Relaxed structures from a DFT study of interstitial H at the threading edge (a-type) dislocation in GaN (P63mc)

They can include metastable forms and reference structures, such as a clean host or a free molecule. Learned potentials proposed many of the starting structures, and made any amorphous part.

The defect in the dipole's cell (Ga340HN340, charge +1), relaxed in r2SCAN:
681
Lattice="27.1054 0 -0.0001 1.511 27.6512 -0.0001 0 0 10.3674" pbc="T T T"
Ga 16.191 1.609 -0.001
Ga 12.816 1.772 0.001
Ga 9.424 1.951 0
Ga 7.867 4.756 0
Ga 17.975 9.806 0.002
Ga 21.075 9.775 0.001
Ga 14.911 9.94 0.001
Ga 24.165 9.855 0
Ga 11.896 10.126 0
Ga 19.519 12.544 0.004
Ga 22.579 12.569 0.002
Ga 16.496 12.689 0.004
Ga 13.499 12.889 0.002
Ga 10.525 13.118 0
Ga 21.038 15.261 0.004
Ga 18.051 15.418 0.006
Ga 24.018 15.471 0
Ga 15.074 15.653 0.005
Ga 12.075 15.855 0.005
Ga 2.896 15.97 -0.001
Ga 9.044 16.009 0.002
Ga 5.968 16.051 0
Ga 19.646 18.094 0.012
Ga 22.416 18.119 0.004
Ga 16.724 18.402 0.007
Ga 25.333 18.476 0.001
Ga 13.69 18.595 0.01
Ga 1.275 18.68 0
Ga 10.616 18.74 0.005
Ga 4.378 18.792 0
Ga 7.504 18.811 0.002
Ga 15.553 21.277 0.009
Ga 12.323 21.442 0.005
Ga 9.11 21.539 0.002
Ga 10.794 24.229 0.001
Ga 7.504 24.286 -0.001
Ga 19.354 26.483 0
Ga 15.929 26.667 0.008
Ga 12.543 26.844 0.004
Ga 9.172 26.997 0
N 2.095 7.366 1.949
N 5.213 7.797 1.949
N 6.781 7.806 1.95
N 17.978 9.815 1.947
N 21.077 9.782 1.945
N 24.169 9.864 1.943
N 14.908 9.951 1.948
N 11.879 10.139 1.945
N 27.21 10.059 1.94
N 3.036 10.378 1.921
N 8.944 10.415 1.923
N 5.989 10.649 1.898
N 19.526 12.564 1.939
N 22.571 12.589 1.937
N 16.503 12.702 1.945
N 25.579 12.782 1.938
N 13.507 12.907 1.946
N 1.435 13.068 1.934
N 10.532 13.13 1.939
N 4.438 13.292 1.927
N 7.526 13.311 1.929
N 21.034 15.306 1.925
N 18.045 15.429 1.939
N 24.017 15.485 1.932
N 15.076 15.669 1.948
N 26.973 15.782 1.938
N 12.084 15.872 1.946
N 2.886 15.988 1.937
N 9.056 16.027 1.941
N 5.969 16.066 1.938
N 19.566 18.126 1.926
N 22.479 18.155 1.919
N 16.669 18.402 1.944
N 25.37 18.493 1.935
N 1.289 18.692 1.94
N 4.384 18.799 1.943
N 7.507 18.818 1.946
N 10.615 18.752 1.949
N 18.503 21.087 1.932
N 23.502 21.173 1.923
N 26.601 21.342 1.944
N 2.689 21.484 1.948
N 21.394 23.736 1.898
N 24.672 23.931 1.946
N 19.526 1.523 1.962
N 16.197 1.576 1.966
N 22.872 1.585 1.96
N 12.816 1.747 1.966
N 26.263 1.738 1.96
N 2.567 1.918 1.964
N 9.42 1.929 1.968
N 5.997 2.092 1.973
N 17.885 4.273 1.959
N 21.167 4.263 1.957
N 24.479 4.342 1.957
N 14.591 4.365 1.961
N 0.736 4.503 1.96
N 11.244 4.534 1.964
N 4.171 4.712 1.97
N 7.819 4.728 1.972
N 19.525 7.008 1.953
N 22.734 7.033 1.952
N 16.326 7.071 1.954
N 13.124 7.208 1.956
N 25.957 7.15 1.952
N 9.894 7.41 1.952
N 13.672 18.609 1.952
N 15.452 21.287 1.965
N 12.294 21.446 1.958
N 9.105 21.537 1.955
N 5.9 21.552 1.952
N 17.353 23.909 1.958
N 14.07 24.077 1.96
N 27.996 24.093 1.953
N 4.211 24.229 1.957
N 10.786 24.217 1.962
N 7.504 24.273 1.96
N 19.36 26.425 1.976
N 22.749 26.481 1.964
N 15.928 26.642 1.973
N 26.169 26.657 1.959
N 2.457 26.825 1.96
N 12.544 26.822 1.967
N 5.835 26.974 1.964
N 9.177 26.974 1.967
H 20.784 23.037 2.328
Ga 19.905 19.943 2.52
Ga 22.145 19.985 2.497
Ga 17.856 0.668 2.59
Ga 21.214 0.692 2.587
Ga 14.465 0.836 2.595
Ga 24.605 0.842 2.589
Ga 0.9 1.011 2.591
Ga 11.078 1.012 2.596
Ga 4.312 1.178 2.59
Ga 7.678 1.179 2.591
Ga 16.221 3.435 2.591
Ga 19.524 3.38 2.59
Ga 22.84 3.434 2.589
Ga 12.881 3.592 2.592
Ga 26.194 3.577 2.589
Ga 2.488 3.759 2.594
Ga 9.498 3.774 2.596
Ga 5.996 3.972 2.596
Ga 17.911 6.121 2.591
Ga 21.137 6.109 2.59
Ga 14.689 6.214 2.591
Ga 24.377 6.184 2.589
Ga 0.532 6.34 2.588
Ga 11.45 6.377 2.591
Ga 3.82 6.536 2.59
Ga 8.175 6.555 2.592
Ga 19.521 8.848 2.594
Ga 16.403 8.914 2.595
Ga 22.651 8.871 2.593
Ga 25.758 8.986 2.593
Ga 13.325 9.053 2.596
Ga 1.7 9.191 2.594
Ga 10.291 9.243 2.596
Ga 4.611 9.554 2.587
Ga 7.378 9.569 2.587
Ga 17.98 11.646 2.596
Ga 21.058 11.61 2.594
Ga 24.13 11.695 2.593
Ga 14.944 11.793 2.596
Ga 27.15 11.9 2.59
Ga 11.943 11.989 2.593
Ga 3.007 12.197 2.589
Ga 8.971 12.235 2.591
Ga 5.987 12.404 2.59
Ga 19.513 14.377 2.595
Ga 22.573 14.404 2.592
Ga 16.497 14.531 2.597
Ga 25.579 14.612 2.589
Ga 13.515 14.75 2.595
Ga 1.438 14.896 2.589
Ga 10.523 14.96 2.593
Ga 4.446 15.094 2.592
Ga 7.504 15.114 2.593
Ga 21.036 17.099 2.582
Ga 18.057 17.238 2.598
Ga 24.009 17.3 2.587
Ga 15.105 17.502 2.601
Ga 26.943 17.613 2.589
Ga 12.099 17.705 2.597
Ga 2.865 17.808 2.591
Ga 9.044 17.848 2.594
Ga 5.951 17.885 2.592
Ga 16.897 20.187 2.607
Ga 25.113 20.301 2.583
Ga 13.816 20.434 2.597
Ga 1.136 20.512 2.584
Ga 4.313 20.624 2.587
Ga 7.499 20.645 2.59
Ga 10.672 20.579 2.593
Ga 23.132 22.95 2.592
Ga 15.613 23.113 2.602
Ga 26.39 23.16 2.581
Ga 2.588 23.312 2.585
Ga 12.384 23.277 2.595
Ga 5.868 23.384 2.589
Ga 9.129 23.371 2.591
Ga 21.085 25.597 2.597
Ga 17.575 25.74 2.606
Ga 24.519 25.757 2.584
Ga 14.182 25.91 2.598
Ga 27.911 25.923 2.587
Ga 4.178 26.068 2.588
Ga 7.505 26.115 2.59
Ga 10.825 26.058 2.593
Ga 18.563 22.747 2.78
N 22.834 3.446 4.549
N 26.182 3.591 4.55
N 17.915 6.123 4.545
N 21.13 6.113 4.543
N 14.713 6.212 4.544
N 24.351 6.186 4.541
N 0.449 6.329 4.538
N 11.536 6.363 4.541
N 3.561 6.493 4.519
N 8.439 6.51 4.521
N 19.518 8.842 4.538
N 16.405 8.903 4.539
N 22.644 8.865 4.536
N 13.343 9.037 4.538
N 25.741 8.973 4.533
N 1.661 9.17 4.529
N 10.333 9.22 4.532
N 4.539 9.538 4.499
N 7.453 9.553 4.5
N 17.969 11.631 4.535
N 21.056 11.597 4.533
N 24.138 11.678 4.531
N 14.939 11.778 4.537
N 27.155 11.885 4.53
N 11.941 11.971 4.537
N 3.003 12.192 4.52
N 8.978 12.23 4.523
N 5.988 12.369 4.509
N 19.5 14.352 4.527
N 22.586 14.376 4.523
N 16.492 14.524 4.535
N 25.587 14.601 4.527
N 13.512 14.738 4.54
N 1.443 14.888 4.528
N 10.519 14.951 4.534
N 4.452 15.08 4.525
N 7.498 15.099 4.527
N 21.036 17.02 4.499
N 18.079 17.245 4.527
N 23.988 17.296 4.516
N 15.138 17.508 4.545
N 26.923 17.61 4.532
N 12.111 17.7 4.543
N 2.858 17.803 4.533
N 9.044 17.842 4.538
N 5.948 17.88 4.535
N 21.811 19.88 4.545
N 24.947 20.305 4.538
N 28.187 20.518 4.542
N 4.297 20.63 4.543
N 10.693 20.583 4.549
N 7.5 20.65 4.545
N 26.324 23.17 4.549
N 2.568 23.329 4.549
N 5.865 23.398 4.55
N 17.85 0.686 4.557
N 21.205 0.699 4.554
N 14.47 0.851 4.559
N 24.595 0.86 4.552
N 0.894 1.035 4.554
N 11.084 1.03 4.56
N 4.316 1.208 4.56
N 7.676 1.207 4.562
N 16.221 3.448 4.552
N 19.523 3.391 4.551
N 12.89 3.602 4.553
N 2.474 3.771 4.558
N 9.514 3.781 4.561
N 5.997 4.03 4.572
N 20.239 19.864 4.552
N 17.11 20.241 4.56
N 13.887 20.442 4.556
N 19.135 22.921 4.577
N 22.9 22.96 4.551
N 15.75 23.123 4.569
N 12.421 23.288 4.559
N 9.138 23.383 4.553
N 21.041 25.572 4.561
N 17.593 25.736 4.57
N 24.488 25.76 4.551
N 14.198 25.918 4.563
N 27.897 25.943 4.551
N 4.177 26.093 4.554
N 7.506 26.134 4.555
N 10.828 26.077 4.559
Ga 4.885 7.715 5.084
Ga 7.111 7.729 5.085
Ga 16.19 1.612 5.184
Ga 19.526 1.553 5.18
Ga 22.873 1.611 5.18
Ga 12.815 1.774 5.186
Ga 26.26 1.764 5.181
Ga 2.562 1.942 5.181
Ga 9.423 1.951 5.184
Ga 5.996 2.127 5.18
Ga 17.885 4.291 5.181
Ga 21.166 4.282 5.179
Ga 14.594 4.384 5.18
Ga 24.472 4.36 5.178
Ga 0.716 4.517 5.176
Ga 11.262 4.547 5.178
Ga 4.124 4.74 5.183
Ga 7.866 4.756 5.184
Ga 19.524 7.014 5.181
Ga 22.722 7.038 5.179
Ga 16.336 7.073 5.181
Ga 13.168 7.207 5.179
Ga 25.913 7.152 5.177
Ga 1.947 7.357 5.177
Ga 10.043 7.4 5.179
Ga 17.975 9.806 5.186
Ga 21.075 9.775 5.185
Ga 14.911 9.94 5.185
Ga 24.165 9.854 5.184
Ga 27.195 10.049 5.182
Ga 11.895 10.126 5.184
Ga 3.013 10.376 5.176
Ga 8.968 10.412 5.178
Ga 5.99 10.573 5.165
Ga 19.519 12.544 5.188
Ga 22.579 12.569 5.186
Ga 16.495 12.688 5.188
Ga 25.587 12.769 5.182
Ga 13.499 12.888 5.186
Ga 1.444 13.057 5.18
Ga 10.525 13.118 5.184
Ga 4.451 13.264 5.18
Ga 7.513 13.282 5.182
Ga 21.038 15.259 5.188
Ga 18.05 15.417 5.191
Ga 24.018 15.47 5.184
Ga 15.073 15.652 5.191
Ga 26.981 15.766 5.182
Ga 12.075 15.854 5.189
Ga 2.895 15.97 5.183
Ga 9.043 16.009 5.186
Ga 5.967 16.051 5.184
Ga 19.645 18.088 5.193
Ga 22.415 18.116 5.185
Ga 16.72 18.397 5.206
Ga 25.332 18.475 5.187
Ga 13.688 18.594 5.195
Ga 1.274 18.68 5.184
Ga 10.615 18.74 5.19
Ga 4.378 18.792 5.184
Ga 7.503 18.811 5.186
Ga 18.83 21.072 5.233
Ga 23.231 21.128 5.178
Ga 15.547 21.275 5.199
Ga 26.517 21.331 5.178
Ga 12.321 21.442 5.191
Ga 2.663 21.487 5.18
Ga 9.109 21.539 5.186
Ga 5.892 21.556 5.183
Ga 21.082 23.712 5.185
Ga 17.462 23.922 5.248
Ga 24.591 23.927 5.19
Ga 14.109 24.082 5.2
Ga 27.972 24.106 5.181
Ga 4.206 24.246 5.182
Ga 10.792 24.229 5.189
Ga 7.503 24.286 5.184
Ga 19.343 26.49 5.186
Ga 22.748 26.504 5.181
Ga 15.923 26.672 5.193
Ga 26.163 26.678 5.181
Ga 12.541 26.845 5.189
Ga 2.455 26.85 5.182
Ga 5.838 26.999 5.182
Ga 9.171 26.997 5.184
N 19.525 1.526 7.146
N 22.865 1.577 7.145
N 26.259 1.733 7.144
N 2.565 1.916 7.148
N 17.885 4.275 7.143
N 21.167 4.263 7.141
N 24.477 4.339 7.141
N 14.59 4.367 7.145
N 0.735 4.5 7.144
N 11.244 4.533 7.148
N 19.526 7.008 7.136
N 22.734 7.032 7.135
N 16.325 7.071 7.138
N 25.957 7.149 7.135
N 13.123 7.209 7.139
N 2.094 7.364 7.133
N 9.894 7.41 7.136
N 5.213 7.797 7.132
N 6.781 7.806 7.133
N 17.978 9.816 7.131
N 21.077 9.781 7.129
N 24.169 9.863 7.127
N 14.907 9.952 7.132
N 11.879 10.141 7.129
N 27.21 10.058 7.124
N 3.036 10.378 7.105
N 8.944 10.416 7.107
N 5.989 10.649 7.082
N 19.525 12.563 7.123
N 22.571 12.587 7.12
N 16.503 12.704 7.128
N 25.58 12.78 7.121
N 13.508 12.911 7.13
N 1.435 13.069 7.118
N 10.533 13.132 7.122
N 4.438 13.293 7.111
N 7.527 13.312 7.112
N 21.034 15.3 7.109
N 18.045 15.43 7.123
N 24.019 15.479 7.116
N 15.08 15.68 7.134
N 26.973 15.784 7.122
N 12.085 15.875 7.13
N 2.886 15.989 7.121
N 9.057 16.028 7.125
N 5.969 16.067 7.122
N 19.568 18.115 7.106
N 22.484 18.136 7.098
N 16.686 18.435 7.139
N 25.366 18.497 7.121
N 13.678 18.616 7.136
N 1.287 18.694 7.124
N 4.384 18.8 7.127
N 7.509 18.819 7.13
N 10.619 18.754 7.133
N 18.579 21.153 7.146
N 23.474 21.168 7.104
N 15.479 21.295 7.146
N 26.589 21.341 7.127
N 12.307 21.445 7.143
N 2.684 21.484 7.132
N 9.11 21.536 7.139
N 5.9 21.551 7.135
N 24.585 23.907 7.145
N 27.973 24.087 7.14
N 4.206 24.227 7.141
N 10.801 24.213 7.148
N 7.507 24.271 7.144
N 22.726 26.461 7.147
N 26.155 26.643 7.144
N 2.452 26.82 7.144
N 5.835 26.972 7.148
N 16.195 1.582 7.15
N 12.818 1.745 7.15
N 9.422 1.926 7.152
N 5.997 2.091 7.157
N 4.171 4.711 7.154
N 7.82 4.727 7.156
N 21.033 23.634 7.152
N 17.498 23.884 7.19
N 14.123 24.063 7.156
N 19.35 26.454 7.155
N 15.936 26.635 7.157
N 12.55 26.816 7.152
N 9.179 26.971 7.151
Ga 19.915 19.931 7.703
Ga 22.143 19.957 7.681
Ga 17.854 0.675 7.776
Ga 21.203 0.68 7.77
Ga 14.469 0.832 7.779
Ga 24.598 0.833 7.772
Ga 0.897 1.008 7.774
Ga 11.081 1.008 7.779
Ga 4.312 1.176 7.773
Ga 7.679 1.177 7.775
Ga 16.22 3.438 7.775
Ga 19.524 3.381 7.773
Ga 22.837 3.429 7.772
Ga 12.881 3.59 7.776
Ga 26.192 3.573 7.773
Ga 2.487 3.757 7.778
Ga 9.498 3.772 7.78
Ga 5.997 3.971 7.779
Ga 17.911 6.122 7.775
Ga 21.138 6.109 7.774
Ga 14.688 6.215 7.775
Ga 24.377 6.182 7.773
Ga 0.531 6.338 7.772
Ga 11.45 6.377 7.774
Ga 3.82 6.535 7.774
Ga 8.175 6.554 7.776
Ga 19.521 8.848 7.778
Ga 16.403 8.914 7.779
Ga 22.651 8.871 7.777
Ga 25.758 8.985 7.777
Ga 13.325 9.054 7.779
Ga 1.7 9.19 7.778
Ga 10.291 9.243 7.78
Ga 4.611 9.554 7.771
Ga 7.378 9.569 7.771
Ga 17.98 11.647 7.78
Ga 21.058 11.609 7.778
Ga 24.131 11.693 7.776
Ga 14.945 11.794 7.78
Ga 27.151 11.899 7.773
Ga 11.944 11.991 7.777
Ga 3.007 12.197 7.773
Ga 8.972 12.236 7.775
Ga 5.987 12.404 7.773
Ga 19.512 14.376 7.779
Ga 22.574 14.401 7.776
Ga 16.497 14.533 7.78
Ga 25.581 14.609 7.773
Ga 13.519 14.756 7.779
Ga 1.438 14.897 7.773
Ga 10.525 14.962 7.777
Ga 4.446 15.095 7.775
Ga 7.505 15.115 7.777
Ga 21.037 17.092 7.767
Ga 18.056 17.243 7.781
Ga 24.013 17.293 7.771
Ga 15.12 17.52 7.783
Ga 26.941 17.616 7.773
Ga 12.106 17.709 7.78
Ga 2.864 17.809 7.774
Ga 9.047 17.849 7.778
Ga 5.951 17.886 7.775
Ga 16.964 20.253 7.787
Ga 25.096 20.309 7.766
Ga 13.841 20.443 7.779
Ga 1.128 20.515 7.767
Ga 4.311 20.625 7.771
Ga 7.501 20.646 7.774
Ga 10.681 20.582 7.776
Ga 19.159 22.914 7.791
Ga 22.951 22.926 7.754
Ga 15.733 23.111 7.785
Ga 26.348 23.155 7.762
Ga 2.577 23.311 7.768
Ga 12.414 23.275 7.777
Ga 5.867 23.383 7.772
Ga 9.137 23.37 7.775
Ga 21.042 25.556 7.758
Ga 17.592 25.731 7.789
Ga 24.494 25.74 7.768
Ga 14.195 25.901 7.782
Ga 27.902 25.918 7.771
Ga 4.175 26.067 7.772
Ga 7.506 26.114 7.774
Ga 10.83 26.055 7.777
N 17.852 0.685 9.745
N 21.207 0.703 9.737
N 14.472 0.848 9.743
N 24.596 0.861 9.734
N 0.894 1.035 9.738
N 11.085 1.029 9.743
N 4.316 1.208 9.744
N 7.676 1.206 9.746
N 16.222 3.447 9.737
N 19.523 3.392 9.735
N 22.834 3.447 9.732
N 12.891 3.602 9.737
N 26.183 3.592 9.733
N 2.474 3.771 9.741
N 9.514 3.781 9.744
N 17.915 6.123 9.729
N 21.13 6.113 9.727
N 14.713 6.212 9.728
N 24.351 6.186 9.725
N 0.449 6.329 9.722
N 11.536 6.362 9.725
N 3.561 6.493 9.702
N 8.439 6.51 9.704
N 19.518 8.842 9.722
N 16.405 8.903 9.723
N 22.644 8.865 9.72
N 13.343 9.037 9.721
N 25.741 8.973 9.717
N 1.661 9.171 9.712
N 10.334 9.22 9.716
N 4.539 9.538 9.683
N 7.454 9.553 9.684
N 17.97 11.631 9.719
N 21.056 11.597 9.717
N 24.138 11.678 9.714
N 14.939 11.778 9.721
N 27.155 11.885 9.714
N 11.941 11.972 9.72
N 3.003 12.192 9.704
N 8.978 12.23 9.707
N 5.988 12.369 9.693
N 19.5 14.352 9.711
N 22.586 14.376 9.707
N 16.493 14.525 9.719
N 25.587 14.601 9.711
N 13.513 14.739 9.723
N 1.444 14.888 9.711
N 10.52 14.952 9.718
N 4.452 15.08 9.709
N 7.498 15.099 9.711
N 21.037 17.023 9.685
N 18.084 17.246 9.71
N 23.988 17.296 9.701
N 15.14 17.51 9.727
N 26.924 17.61 9.715
N 12.113 17.701 9.727
N 2.858 17.803 9.717
N 9.045 17.842 9.722
N 5.948 17.88 9.719
N 20.245 19.867 9.749
N 21.816 19.882 9.74
N 17.12 20.25 9.743
N 24.948 20.307 9.722
N 13.892 20.443 9.74
N 28.188 20.518 9.725
N 4.298 20.63 9.726
N 10.695 20.583 9.733
N 7.5 20.65 9.728
N 22.906 22.958 9.714
N 26.327 23.169 9.727
N 2.569 23.328 9.73
N 12.425 23.288 9.74
N 5.866 23.398 9.733
N 9.139 23.383 9.736
N 21.052 25.581 9.737
N 24.489 25.764 9.735
N 14.202 25.919 9.746
N 27.897 25.944 9.734
N 4.177 26.093 9.737
N 7.506 26.135 9.739
N 10.83 26.077 9.743
N 5.998 4.03 9.755
N 19.224 22.947 9.783
N 15.763 23.121 9.75
N 17.602 25.738 9.758
Ga 4.885 7.715 10.267
Ga 7.111 7.729 10.269
Ga 5.99 10.573 10.349
Ga 21.11 23.705 10.295
Ga 24.598 23.926 10.348
Ga 19.528 1.553 10.363
Ga 22.874 1.613 10.362
Ga 26.26 1.765 10.363
Ga 2.562 1.942 10.365
Ga 5.996 2.127 10.363
Ga 17.885 4.291 10.364
Ga 21.167 4.282 10.363
Ga 14.595 4.383 10.364
Ga 24.472 4.361 10.361
Ga 0.717 4.517 10.359
Ga 11.263 4.546 10.361
Ga 4.124 4.741 10.366
Ga 19.524 7.014 10.365
Ga 22.722 7.039 10.363
Ga 16.336 7.074 10.365
Ga 13.169 7.207 10.362
Ga 25.913 7.152 10.361
Ga 1.947 7.357 10.361
Ga 10.043 7.4 10.363
Ga 27.195 10.049 10.366
Ga 3.013 10.376 10.36
Ga 8.969 10.412 10.362
Ga 25.587 12.769 10.366
Ga 1.444 13.057 10.364
Ga 4.451 13.264 10.364
Ga 7.513 13.282 10.365
Ga 26.981 15.766 10.365
Ga 18.837 21.109 10.364
Ga 23.236 21.134 10.358
Ga 26.518 21.331 10.361
Ga 2.664 21.487 10.364
Ga 5.893 21.556 10.366
Ga 17.499 23.896 10.353
Ga 14.115 24.08 10.365
Ga 27.974 24.107 10.36
Ga 4.207 24.246 10.364
Ga 22.748 26.508 10.358
Ga 26.165 26.68 10.363
Ga 2.456 26.851 10.365
Ga 5.839 26.999 10.365
